Relaxed crystal structures

CuZnAl2GeAs3Se2 (C222), relaxed in r2SCAN:
{"group": "C222", "cell": {"a": 5.621, "b": 28.052, "c": 5.638}, "sites": [["Cu", "2a", 0, 0, 0], ["Cu", "2c", 0.5, 0, 0.5], ["Al", "4g", 0, 0.5984, 0], ["Al", "4h", 0, 0.0997, 0.5], ["Zn", "4g", 0, 0.1995, 0], ["Ge", "4h", 0, 0.6999, 0.5], ["Se", "8l", 0.2467, 0.0489, 0.2491], ["As", "8l", 0.7481, 0.1494, 0.2467], ["As", "4k", 0.25, 0.25, 0.2464]]}

CuZnAl2GeAs3S2 (C222), relaxed in r2SCAN:
{"group": "C222", "cell": {"a": 5.53, "b": 27.193, "c": 5.544}, "sites": [["Cu", "2a", 0, 0, 0], ["Cu", "2c", 0.5, 0, 0.5], ["Al", "4g", 0, 0.5918, 0], ["Al", "4h", 0, 0.093, 0.5], ["Zn", "4g", 0, 0.1973, 0], ["Ge", "4h", 0, 0.6976, 0.5], ["S", "8l", 0.247, 0.0463, 0.249], ["As", "8l", 0.7489, 0.145, 0.2463], ["As", "4k", 0.25, 0.25, 0.2454]]}

MgCuAl2GeAs3S2 (C222), relaxed in r2SCAN:
{"group": "C222", "cell": {"a": 5.574, "b": 27.355, "c": 5.665}, "sites": [["Cu", "2a", 0, 0, 0], ["Cu", "2c", 0.5, 0, 0.5], ["Al", "4g", 0, 0.5892, 0], ["Al", "4h", 0, 0.0911, 0.5], ["Mg", "4g", 0, 0.1963, 0], ["Ge", "4h", 0, 0.6954, 0.5], ["S", "8l", 0.2452, 0.045, 0.2482], ["As", "8l", 0.7406, 0.1414, 0.2519], ["As", "4k", 0.25, 0.25, 0.2665]]}

AgCuBeGeS4 (I-4), relaxed in r2SCAN:
{"group": "I-4", "cell": {"a": 5.425, "c": 10.035}, "sites": [["Ag", "2a", 0, 0, 0], ["Cu", "2c", 0, 0.5, 0.25], ["Be", "2d", 0, 0.5, 0.75], ["Ge", "2b", 0, 0, 0.5], ["S", "8g", 0.2857, 0.2566, 0.1381]]}

CuBeAl2GeAs3S2 (C222), relaxed in r2SCAN:
{"group": "C222", "cell": {"a": 5.427, "b": 26.982, "c": 5.412}, "sites": [["Cu", "2a", 0, 0, 0], ["Cu", "2c", 0.5, 0, 0.5], ["Al", "4g", 0, 0.5956, 0], ["Al", "4h", 0, 0.0957, 0.5], ["Be", "4g", 0, 0.2001, 0], ["Ge", "4h", 0, 0.6997, 0.5], ["S", "8l", 0.2498, 0.048, 0.25], ["As", "8l", 0.7642, 0.15, 0.2352], ["As", "4k", 0.25, 0.25, 0.222]]}
